Relaxed structures from a DFT study of these cases:
- C on O's site with added F near the interface of amorphous Al2O3 on amorphous InGaZnO4
- C on O's site near the interface of amorphous Al2O3 on amorphous InGaZnO4

They can include metastable forms and reference structures, such as a clean host or a free molecule. Learned potentials proposed many of the starting structures, and made any amorphous part.

A periodic cell (Al52CGa20In20O157Zn20, charge +1, net moment 1 μB), relaxed in r2SCAN:
270
Lattice="11 0 0 0 11 0 0 0 25.6374" pbc="T T T"
O 7.585 9.486 0.216
O 0.287 9.921 0.237
Ga 8.296 3.764 0.314
In 2.58 3.952 0.494
O 5.701 7.185 0.628
Zn 6.979 0.262 0.696
Zn 3.567 0.536 0.683
In 9.421 9.092 1.046
Ga 5.7 5.304 1.066
O 8.976 5.337 1.089
In 3.583 7.516 1.073
O 1.4 7.723 1.128
O 5.873 3.235 1.172
In 10.957 6.15 1.167
O 3.846 5.387 1.317
O 3.115 2.206 1.639
O 9.09 2.664 1.594
Zn 10.99 2.904 1.636
O 3.349 9.816 1.6
O 0.425 0.983 1.739
Zn 1.473 9.641 1.837
O 0.947 4.476 2.171
O 5.832 0.29 2.356
O 8.788 10.624 2.435
O 9.653 7.555 2.53
Ga 5.787 2.124 2.568
O 6.406 5.558 2.849
Zn 8.463 5.826 2.948
Ga 10.365 0.314 3.066
O 4.307 7.703 3.08
Ga 2.85 2.025 3.429
Zn 8.844 2.885 3.487
O 0.396 9.741 3.486
In 4.281 9.884 3.49
O 1.048 6.726 3.706
O 7.151 2.107 3.826
O 4.596 2.697 3.898
Zn 4.992 4.707 3.952
Ga 1.336 4.885 3.961
Ga 10.733 7.996 3.974
In 7.371 10.922 4.11
O 2.934 0.379 4.191
O 9.405 4.544 4.231
Zn 2.872 7.132 4.248
In 6.056 7.323 4.261
O 1.654 3.021 4.359
O 10.107 1.481 4.467
O 6.029 9.385 4.475
O 3.215 5.207 4.567
O 7.961 6.882 4.961
Zn 1.6 10.2 5.009
O 2.954 8.84 5.119
Ga 5.755 2.432 5.476
O 6.193 4.246 5.514
O 8.761 10.054 5.451
Zn 0.114 2.963 5.613
O 10.679 8.158 5.784
O 6.593 0.892 5.94
O 0.851 4.907 5.892
In 8.33 4.979 5.935
O 5.109 6.84 6.119
In 2.791 4.041 6.345
In 9.771 0.55 6.435
O 4.178 2.371 6.615
In 8.658 8.228 6.552
Zn 0.303 6.54 6.717
O 0.849 10.777 6.718
In 3.891 8.288 6.905
Zn 2.745 0.912 7.039
O 9.728 2.655 7.015
O 1.519 2.518 7.145
Zn 5.729 5.394 7.28
O 4.177 10.389 7.302
O 9.419 6.308 7.36
O 1.755 7.665 7.606
In 6.377 10.775 7.643
O 7.436 4.449 7.777
O 7.063 8.776 7.825
Ga 0.836 9.289 7.833
O 4.02 4.571 8.022
O 8.441 0.435 8.099
Ga 4.42 2.613 8.54
In 8.065 2.564 8.488
O 10.158 9.111 8.626
O 6.082 1.812 8.68
In 0.223 3.081 8.704
Zn 8.552 5.55 8.985
O 4.173 8.287 9.031
O 3.296 1.128 9.094
Ga 3.885 10.206 9.199
O 1.956 9.759 9.336
O 5.941 6.047 9.372
O 9.434 3.857 9.621
Zn 2.262 7.642 9.572
O 10.909 1.254 9.697
In 6.287 8.088 9.671
Ga 4.375 5.225 9.804
O 1.627 4.015 9.923
O 5.691 10.297 9.862
In 9.362 10.927 9.914
Zn 1.609 0.508 10.078
Ga 10.079 8.002 10.134
O 8.444 7.104 10.204
O 4.414 3.414 10.299
O 0.559 7.006 10.438
Zn 6.178 1.154 10.571
O 8.1 1.523 10.574
O 3.269 6.384 10.76
Ga 2.753 3.028 11.075
O 9.844 9.455 11.328
In 9.288 2.883 11.585
In 1.132 5.363 11.606
O 2.122 1.413 11.686
O 3.422 9.358 11.882
Zn 8.166 6.403 11.992
Ga 4.092 7.523 11.984
O 5.907 7.924 11.985
O 5.306 1.186 12.227
O 0.005 3.655 12.296
O 2.72 4.251 12.441
O 8.214 4.589 12.397
O 5.292 5.257 12.439
Zn 4.894 10.399 12.523
O 10.046 1.198 12.907
Ga 0.899 1.278 13.055
Ga 9.848 9.101 13.146
O 8.396 7.863 13.237
Ga 2.27 9.12 13.377
C 5.486 4.87 13.513
O 3.189 7.34 13.529
O 0.536 8.324 13.474
O 0.47 5.666 13.649
Ga 5.579 2.285 13.683
Ga 6.673 8.334 13.716
Zn 3.388 3.37 13.933
O 1.55 10.789 13.929
O 7.433 2.485 13.957
O 6.215 10.089 14
Al 0.191 3.995 14.084
Al 8.066 4.131 14.075
O 1.288 2.579 14.303
Al 0.595 7.015 14.696
O 9.509 10.033 14.663
In 9.166 1.17 14.826
O 9.585 3.659 14.837
O 7.598 5.569 15.001
O 3.133 9.244 15.118
O 5.757 7.539 15.179
O 5.247 1.388 15.407
Al 3.604 7.489 15.357
O 4.067 5.732 15.531
Al 5.823 5.661 15.628
Al 6.155 10.894 15.595
O 10.185 7.281 15.694
Al 1.977 10.459 15.688
O 1.921 6.812 15.788
O 3.119 3.42 15.901
O 0.73 4.268 16.054
Al 9.829 9.03 16.122
O 7.768 0.342 16.197
Al 1.401 2.504 16.153
Al 2.463 5.116 16.177
Al 8.616 6.546 16.159
O 2.307 1.022 16.341
O 8.159 8.311 16.365
O 0.501 9.687 16.393
O 10.602 1.878 16.451
Al 4.649 2.699 16.479
O 5.846 4.034 16.544
Al 9.863 3.551 16.71
O 5.527 9.728 16.751
Al 6.481 8.191 16.908
O 8.12 2.791 17.234
O 8.982 5.112 17.166
O 6.738 6.339 17.276
O 3.969 7.682 17.328
Al 7.303 4.332 17.541
O 2.752 10.175 17.717
Al 7.871 1.14 17.784
O 2.52 5.222 17.932
Al 4.219 9.325 17.867
O 4.308 1.987 18.016
O 1.558 2.592 18.09
Al 1.009 9.584 18.104
Al 2.651 1.053 18.201
Al 2.759 6.896 18.389
O 10.338 3.499 18.518
O 10.188 9.096 18.537
O 1.381 7.948 18.591
O 6.469 0.506 18.651
O 9.325 0.799 18.731
Al 10.894 1.781 18.686
Al 1.167 4.307 18.716
O 6.695 8.452 18.693
O 0.884 0.214 18.844
O 0.115 5.738 18.904
Al 7.195 6.753 19.123
Al 9.451 5.036 19.215
O 7.458 4.724 19.273
O 8.936 6.827 19.278
Al 10.696 7.432 19.272
Al 5.129 1.49 19.533
O 4.557 9.339 19.65
Al 9.485 10.294 19.655
Al 6.38 9.935 19.805
O 3.346 0.863 19.931
O 3.471 6.739 19.995
O 5.953 6.359 20.331
O 1.88 4.242 20.395
O 0.451 1.922 20.466
O 6.02 2.783 20.474
O 7.999 10.141 20.497
Al 0.982 0.201 20.738
Al 6.16 4.603 20.789
Al 4.866 7.744 20.766
O 2.046 9.746 20.844
O 5.591 0.329 20.906
O 9.758 4.713 20.943
O 0.092 7.475 21.005
Al 3.751 10.419 20.99
Al 2.961 5.471 21.103
O 10.441 10.387 21.088
Al 1.297 2.991 21.519
O 6.228 8.749 21.456
O 4.389 4.549 21.638
Al 6.625 1.642 21.843
Al 0.053 5.785 21.821
Al 1.652 8.177 21.779
O 3.629 8.304 22.004
Al 7.603 9.606 22.142
O 1.827 6.3 22.172
O 8.285 2.338 22.262
O 7.193 4.852 22.295
Al 8.878 4.197 22.405
O 1.012 0.476 22.542
O 2.696 2.46 22.526
O 0.425 3.988 22.647
O 3.875 10.937 22.78
Al 4.159 3.357 22.929
Al 10.609 10.249 22.884
O 7.006 0.093 23.014
O 9.073 9.079 22.995
O 5.62 2.379 23.137
O 9.782 5.94 23.094
Al 2.48 0.856 23.326
O 0.771 8.867 23.276
O 5.028 6.457 23.536
Al 4.155 7.932 23.632
Al 6.577 5.769 23.696
Al 9.283 7.464 23.77
Al 5.365 10.843 23.757
Al 8.725 1.733 23.887
O 10.014 0.538 24.194
O 9.319 3.55 24.215
O 7.58 7.172 24.185
O 5.374 9.133 24.248
Al 0.101 3.952 24.347
O 4.077 3.484 24.691
O 2.838 8.055 24.761
O 2.158 0.539 24.982
Al 5.727 2.646 25.029
Al 1.054 8.4 25.013
O 6.694 4.616 25.082
O 5.213 0.816 25.246
O 7.513 1.956 25.183
O 1.006 5.167 25.213
O 10.277 7.668 25.227
Al 6.57 8.232 25.2
O 0.6 2.589 25.344
Al 0.455 0.754 25.512

A periodic cell (Al52CGa20In20O157Zn20, charge +2), relaxed in r2SCAN:
270
Lattice="11 0 0 0 11 0 0 0 25.6374" pbc="T T T"
O 7.58 9.485 0.234
Ga 8.303 3.754 0.316
O 0.282 9.921 0.252
In 2.586 3.952 0.502
Zn 6.96 0.259 0.682
Zn 3.561 0.535 0.678
O 5.709 7.19 0.657
Ga 5.705 5.306 1.072
O 8.984 5.324 1.104
In 3.586 7.512 1.077
O 1.401 7.72 1.144
In 9.417 9.089 1.051
O 5.873 3.234 1.185
In 10.958 6.147 1.163
O 3.852 5.383 1.342
O 3.12 2.201 1.65
O 9.094 2.653 1.605
Zn 10.993 2.904 1.636
O 3.349 9.823 1.617
O 0.434 0.982 1.751
Zn 1.474 9.641 1.838
O 0.943 4.475 2.185
O 5.84 0.283 2.371
O 9.652 7.55 2.542
O 8.798 10.608 2.463
Ga 5.789 2.117 2.572
O 6.411 5.559 2.865
Zn 8.469 5.817 2.95
Ga 10.373 0.313 3.071
O 4.313 7.705 3.088
Ga 2.856 2.017 3.435
Zn 8.843 2.88 3.488
O 0.402 9.739 3.495
In 4.288 9.884 3.497
O 1.048 6.72 3.734
O 7.152 2.102 3.838
O 4.602 2.692 3.908
Zn 4.99 4.7 3.947
Ga 1.342 4.879 3.968
Ga 10.738 7.996 3.975
In 7.377 10.916 4.114
O 2.949 0.382 4.223
O 9.398 4.532 4.249
Zn 2.876 7.127 4.242
In 6.06 7.322 4.258
O 1.666 3.014 4.372
O 10.112 1.47 4.484
O 6.031 9.384 4.495
O 3.218 5.201 4.577
O 7.959 6.881 4.974
Zn 1.605 10.194 5.007
O 2.953 8.832 5.123
Ga 5.767 2.425 5.476
O 6.194 4.242 5.52
O 8.755 10.05 5.473
Zn 0.118 2.95 5.617
O 10.676 8.152 5.788
O 0.852 4.889 5.904
In 8.319 4.979 5.939
O 6.622 0.897 5.956
O 5.117 6.834 6.117
In 2.796 4.016 6.338
In 9.774 0.539 6.446
O 4.193 2.356 6.621
In 8.665 8.218 6.558
Zn 0.306 6.531 6.702
O 0.845 10.763 6.713
In 3.896 8.277 6.896
Zn 2.763 0.897 7.032
O 9.741 2.63 7.029
O 1.53 2.497 7.148
Zn 5.727 5.38 7.277
O 4.192 10.373 7.288
O 9.422 6.297 7.363
O 1.753 7.659 7.595
In 6.392 10.755 7.638
O 7.446 4.431 7.779
O 7.074 8.754 7.823
Ga 0.837 9.28 7.826
O 4.015 4.565 8.006
O 8.451 0.415 8.113
In 8.072 2.548 8.494
Ga 4.429 2.594 8.542
O 10.159 9.104 8.619
O 6.095 1.799 8.687
In 0.233 3.058 8.711
Zn 8.567 5.527 8.989
O 4.179 8.274 9.015
O 3.32 1.094 9.088
Ga 3.902 10.187 9.187
O 5.929 6.033 9.35
O 1.964 9.74 9.322
O 10.949 1.202 9.635
O 9.44 3.832 9.624
Zn 2.252 7.637 9.56
In 6.284 8.064 9.66
Ga 4.353 5.22 9.785
O 5.727 10.267 9.821
O 1.624 4.015 9.915
In 9.385 10.93 9.925
Zn 1.644 0.485 10.088
Ga 10.069 7.995 10.123
O 8.435 7.096 10.19
O 4.398 3.409 10.28
O 0.54 6.993 10.415
Zn 6.194 1.113 10.567
O 8.113 1.51 10.573
O 3.26 6.391 10.735
Ga 2.746 3.039 11.085
O 9.81 9.442 11.317
In 9.266 2.879 11.618
In 1.114 5.36 11.603
O 2.112 1.424 11.677
O 3.422 9.362 11.853
Zn 8.179 6.429 11.998
Ga 4.086 7.524 11.964
O 5.907 7.906 11.985
O 5.303 1.149 12.201
O 0 3.648 12.285
O 5.314 5.204 12.278
O 2.723 4.279 12.431
O 8.248 4.616 12.385
Zn 4.875 10.382 12.562
O 10.041 1.183 12.886
Ga 0.895 1.293 13.057
Ga 9.843 9.116 13.147
C 5.791 4.668 13.179
O 8.386 7.876 13.244
O 0.532 8.334 13.445
Ga 2.268 9.131 13.361
O 3.186 7.353 13.504
O 0.438 5.677 13.623
Ga 5.551 2.248 13.668
Ga 6.66 8.328 13.737
O 7.428 2.454 13.914
Zn 3.424 3.415 13.922
O 1.553 10.797 13.916
O 6.203 10.086 14.014
Al 0.141 4.011 14.084
Al 7.94 4.156 14.06
O 1.255 2.601 14.291
Al 0.601 7.022 14.671
O 9.503 10.042 14.661
In 9.142 1.185 14.811
O 9.511 3.718 14.819
O 7.511 5.602 15.027
O 3.14 9.253 15.097
O 5.739 7.579 15.218
Al 3.623 7.495 15.329
O 5.253 1.399 15.42
O 4.1 5.715 15.45
Al 6.15 10.902 15.61
O 1.941 6.808 15.746
O 10.191 7.287 15.67
Al 1.982 10.465 15.681
Al 5.811 5.744 15.814
O 3.109 3.429 15.886
O 0.708 4.285 16.032
Al 1.378 2.515 16.132
Al 2.468 5.12 16.148
Al 8.63 6.548 16.128
Al 9.835 9.038 16.122
O 7.768 0.333 16.202
O 2.29 1.035 16.329
O 10.573 1.898 16.403
O 8.168 8.304 16.366
O 0.506 9.688 16.381
Al 4.638 2.713 16.481
O 5.828 4.062 16.606
Al 9.837 3.565 16.689
O 5.525 9.748 16.779
Al 6.507 8.24 16.946
O 8.108 2.786 17.23
O 8.947 5.126 17.163
O 6.688 6.385 17.339
O 3.956 7.681 17.316
Al 7.305 4.309 17.584
O 2.746 10.184 17.7
Al 7.871 1.137 17.786
O 2.517 5.231 17.904
Al 4.204 9.324 17.869
O 4.291 1.997 18.014
O 1.536 2.602 18.075
Al 1.004 9.595 18.095
Al 2.638 1.065 18.191
Al 2.751 6.899 18.386
O 10.32 3.509 18.505
O 10.182 9.105 18.527
O 1.378 7.959 18.584
O 6.465 0.527 18.661
O 9.328 0.805 18.731
Al 10.887 1.797 18.704
Al 1.165 4.318 18.701
O 6.727 8.49 18.721
O 0.883 0.224 18.841
O 0.112 5.746 18.894
Al 9.453 5.045 19.227
Al 7.2 6.779 19.152
O 7.464 4.732 19.298
O 8.94 6.835 19.296
Al 10.697 7.441 19.274
Al 5.118 1.508 19.532
O 4.554 9.346 19.651
Al 9.48 10.3 19.657
Al 6.378 9.961 19.819
O 3.333 0.876 19.927
O 3.47 6.743 19.987
O 1.882 4.248 20.383
O 5.955 6.377 20.352
O 0.449 1.928 20.47
O 6.009 2.798 20.48
O 7.997 10.175 20.514
Al 0.985 0.204 20.737
Al 6.157 4.616 20.805
Al 4.86 7.759 20.769
O 5.577 0.345 20.91
O 2.055 9.751 20.851
O 9.767 4.716 20.95
O 0.099 7.479 21.005
Al 3.751 10.441 20.986
Al 2.959 5.479 21.101
O 10.448 10.38 21.084
Al 1.302 3 21.515
O 6.22 8.771 21.466
O 4.388 4.566 21.652
Al 6.619 1.655 21.846
Al 0.056 5.791 21.828
Al 1.657 8.179 21.784
O 3.626 8.286 22.016
O 1.827 6.299 22.177
Al 7.603 9.618 22.151
O 8.282 2.345 22.266
O 7.196 4.858 22.308
Al 8.88 4.2 22.409
O 1.008 0.479 22.543
O 2.697 2.465 22.529
O 0.431 3.99 22.652
O 3.871 10.937 22.784
Al 4.155 3.368 22.937
Al 10.611 10.249 22.881
O 7.003 0.104 23.025
O 9.072 9.084 23.001
O 5.619 2.391 23.146
O 9.786 5.943 23.102
Al 2.476 0.859 23.327
O 0.771 8.868 23.283
O 5.031 6.456 23.586
Al 4.154 7.929 23.643
Al 6.584 5.77 23.711
Al 9.284 7.468 23.774
Al 5.361 10.842 23.758
Al 8.72 1.728 23.887
O 10.013 0.538 24.201
O 9.323 3.548 24.224
O 7.586 7.173 24.201
Al 0.107 3.948 24.349
O 5.37 9.135 24.262
O 4.077 3.486 24.703
O 2.837 8.06 24.776
O 2.153 0.533 24.984
Al 5.727 2.651 25.034
Al 1.053 8.402 25.019
O 6.7 4.616 25.1
O 7.513 1.958 25.191
O 1.012 5.161 25.223
O 10.278 7.667 25.238
Al 6.566 8.23 25.209
O 5.212 0.817 25.252
O 0.603 2.587 25.354
Al 0.451 0.752 25.513

A periodic cell (Al52CGa20In20O157Zn20, charge +4), relaxed in r2SCAN:
270
Lattice="11 0 0 0 11 0 0 0 25.6374" pbc="T T T"
Ga 8.291 3.745 0.298
O 7.543 9.488 0.254
O 0.25 9.928 0.258
In 2.582 3.958 0.512
Zn 6.929 0.267 0.674
Zn 3.537 0.541 0.676
O 5.665 7.205 0.652
In 9.387 9.089 1.037
Ga 5.699 5.325 1.054
O 8.967 5.317 1.085
In 10.934 6.148 1.139
In 3.561 7.509 1.113
O 5.854 3.261 1.171
O 1.38 7.726 1.167
O 3.847 5.377 1.398
O 9.097 2.654 1.6
Zn 10.994 2.921 1.631
O 3.122 2.191 1.694
O 3.296 9.899 1.723
O 0.441 0.994 1.756
Zn 1.427 9.648 1.833
O 0.926 4.5 2.207
O 5.815 0.3 2.409
Ga 5.736 2.143 2.546
O 9.619 7.546 2.539
O 8.769 10.622 2.458
O 6.405 5.617 2.861
Zn 8.438 5.822 2.911
Ga 10.337 0.351 3.043
O 4.304 7.75 3.127
Ga 2.846 2.036 3.474
Zn 8.835 2.931 3.468
O 0.345 9.751 3.488
In 4.261 9.929 3.562
O 7.121 2.186 3.794
O 1.042 6.756 3.802
O 4.587 2.747 3.911
Zn 4.954 4.76 3.877
Ga 1.331 4.913 3.979
Ga 10.687 7.997 3.971
In 7.36 10.949 4.079
O 9.38 4.577 4.257
Zn 2.868 7.172 4.286
In 6.044 7.377 4.304
O 1.663 3.046 4.404
O 2.943 0.475 4.482
O 10.088 1.497 4.47
O 3.211 5.242 4.591
O 5.986 9.455 4.604
O 7.936 6.957 5.02
Zn 1.509 10.121 4.991
O 2.962 8.886 5.178
Ga 5.851 2.519 5.404
O 6.188 4.346 5.518
O 8.694 10.058 5.489
Zn 0.113 2.974 5.625
O 10.677 8.192 5.792
O 6.721 1.002 5.91
O 0.857 4.888 5.945
In 8.292 5.05 5.929
O 5.108 6.891 6.182
In 2.82 4.031 6.319
In 9.783 0.527 6.406
Zn 2.903 0.896 6.581
O 4.285 2.38 6.59
In 8.669 8.256 6.595
Zn 0.309 6.554 6.674
O 0.82 10.765 6.695
In 3.887 8.325 6.959
O 9.854 2.571 7.079
O 1.674 2.449 7.173
Zn 5.725 5.396 7.293
O 9.424 6.33 7.362
O 4.221 10.458 7.403
In 6.434 10.793 7.499
O 1.768 7.679 7.6
O 7.479 4.404 7.798
Ga 0.832 9.295 7.804
O 7.046 8.833 7.867
O 4.001 4.536 8.023
O 8.479 0.399 8.101
In 8.146 2.53 8.468
Ga 4.493 2.572 8.483
O 6.139 1.705 8.619
O 10.153 9.086 8.596
In 0.387 2.934 8.738
Zn 8.659 5.481 8.975
O 4.144 8.293 9.102
O 5.883 6.06 9.338
O 1.974 9.759 9.305
Ga 3.907 10.253 9.279
O 3.447 1.204 9.448
O 9.606 3.821 9.607
Zn 2.26 7.662 9.571
O 10.934 1.176 9.737
In 6.28 8.075 9.657
Ga 4.36 5.172 9.782
In 9.361 10.897 9.92
O 1.869 3.716 10.134
O 8.406 7.065 10.145
Ga 10.037 7.946 10.071
Zn 1.57 0.377 10.194
O 5.634 10.2 10.17
O 4.66 3.407 10.258
O 0.54 6.935 10.299
Zn 6.205 1.16 10.516
O 8.112 1.526 10.547
O 3.22 6.24 10.853
Ga 3.177 2.538 11.031
In 1.075 5.231 11.338
O 9.839 9.389 11.279
In 9.261 2.896 11.602
O 2.122 1.25 11.782
Zn 7.859 6.393 11.915
Ga 4.101 7.535 11.914
O 3.377 9.297 11.861
O 5.937 7.72 11.97
O 5.138 1.222 12.092
O 10.854 3.929 12.319
O 8.06 4.571 12.283
Zn 4.986 10.341 12.268
O 3.581 3.721 12.682
O 10.049 1.251 12.848
Ga 0.896 1.238 13.13
C 4.837 3.812 13.09
Ga 9.833 8.987 13.09
O 8.334 7.825 13.175
O 5.289 4.955 13.294
O 0.564 8.201 13.342
Ga 2.242 9.16 13.367
O 3.312 7.321 13.537
Ga 5.766 2.125 13.557
O 1.149 5.535 13.612
Zn 3.149 5.398 13.712
Ga 6.64 8.313 13.734
O 7.56 2.443 13.87
O 6.156 10.092 13.896
Al 8.001 4.181 13.988
O 1.413 10.711 13.987
Al 0.204 4.047 14.105
O 1.181 2.609 14.252
Al 0.684 6.955 14.619
O 9.511 9.974 14.57
In 9.189 1.115 14.796
O 9.552 3.93 14.774
O 7.435 5.59 14.916
O 3.108 9.254 15.07
O 5.212 1.452 15.229
O 5.707 7.591 15.212
O 10.162 7.182 15.444
O 4.029 5.76 15.509
Al 3.635 7.577 15.475
Al 6.081 10.909 15.524
Al 1.947 10.43 15.747
Al 5.791 5.727 15.75
O 1.934 6.84 15.799
O 3.059 3.472 15.869
O 0.679 4.325 16.033
Al 8.603 6.481 16.019
Al 9.839 8.95 16.003
O 7.707 0.326 16.117
Al 1.41 2.547 16.068
O 2.252 1.034 16.3
O 10.533 1.93 16.3
Al 2.411 5.096 16.263
O 8.193 8.242 16.311
Al 4.557 2.728 16.388
O 0.457 9.613 16.393
O 5.8 4.047 16.512
Al 9.817 3.583 16.662
O 5.493 9.751 16.712
Al 6.52 8.242 16.921
O 8.894 5.123 17.113
O 8.078 2.772 17.169
O 6.642 6.379 17.286
O 3.935 7.708 17.349
Al 7.263 4.286 17.544
O 2.704 10.161 17.644
Al 7.85 1.117 17.729
O 4.299 1.946 17.917
Al 4.203 9.362 17.881
O 2.491 5.247 17.986
O 1.497 2.611 18.052
Al 0.946 9.573 18.129
Al 2.608 1.077 18.162
Al 2.736 6.92 18.445
O 10.272 3.5 18.484
O 6.455 0.507 18.625
O 1.353 7.95 18.617
O 10.17 9.089 18.594
O 9.313 0.79 18.677
Al 10.863 1.801 18.715
Al 1.121 4.314 18.741
O 6.716 8.5 18.681
O 0.87 0.229 18.827
O 0.059 5.739 18.882
Al 7.166 6.771 19.12
Al 9.405 5.037 19.238
O 7.426 4.721 19.257
O 8.899 6.821 19.308
Al 10.655 7.43 19.308
Al 5.111 1.507 19.482
O 4.539 9.354 19.647
Al 9.453 10.309 19.662
Al 6.365 9.96 19.816
O 3.334 0.884 19.874
O 3.45 6.758 20.032
O 5.931 6.38 20.329
O 1.844 4.259 20.411
O 0.432 1.935 20.464
O 5.978 2.801 20.452
O 7.974 10.195 20.517
Al 0.96 0.208 20.739
Al 6.126 4.618 20.791
Al 4.844 7.759 20.799
O 2.041 9.769 20.845
O 5.56 0.354 20.886
O 9.747 4.706 20.953
O 0.082 7.465 21.029
Al 3.741 10.467 20.974
Al 2.934 5.481 21.132
O 10.421 10.402 21.09
Al 1.276 2.995 21.533
O 6.21 8.775 21.455
O 4.369 4.568 21.656
Al 6.591 1.664 21.826
Al 0.042 5.782 21.85
Al 1.645 8.186 21.792
O 3.603 8.309 22.033
O 1.812 6.306 22.211
Al 7.587 9.627 22.152
O 8.252 2.352 22.26
O 7.169 4.864 22.293
Al 8.851 4.199 22.408
O 0.986 0.497 22.543
O 2.677 2.466 22.533
O 0.413 3.993 22.662
O 3.86 10.958 22.773
Al 4.133 3.369 22.937
Al 10.591 10.258 22.884
O 6.986 0.116 23.022
O 9.056 9.09 23.005
O 5.595 2.389 23.142
O 9.758 5.934 23.113
Al 2.458 0.859 23.327
O 0.762 8.886 23.29
O 5.013 6.479 23.578
Al 6.563 5.783 23.694
Al 4.128 7.949 23.66
Al 9.263 7.468 23.769
Al 5.343 10.863 23.755
Al 8.689 1.72 23.876
O 9.994 0.544 24.206
O 9.308 3.537 24.225
O 7.564 7.183 24.205
O 5.349 9.157 24.263
Al 0.09 3.947 24.355
O 4.056 3.494 24.707
O 2.828 8.087 24.817
O 2.135 0.523 24.986
Al 5.712 2.667 25.023
Al 1.036 8.415 25.02
O 6.682 4.628 25.086
O 7.492 1.965 25.194
O 1.006 5.157 25.232
O 10.264 7.67 25.235
Al 6.537 8.239 25.203
O 5.193 0.827 25.265
O 0.606 2.593 25.362
Al 0.431 0.76 25.508
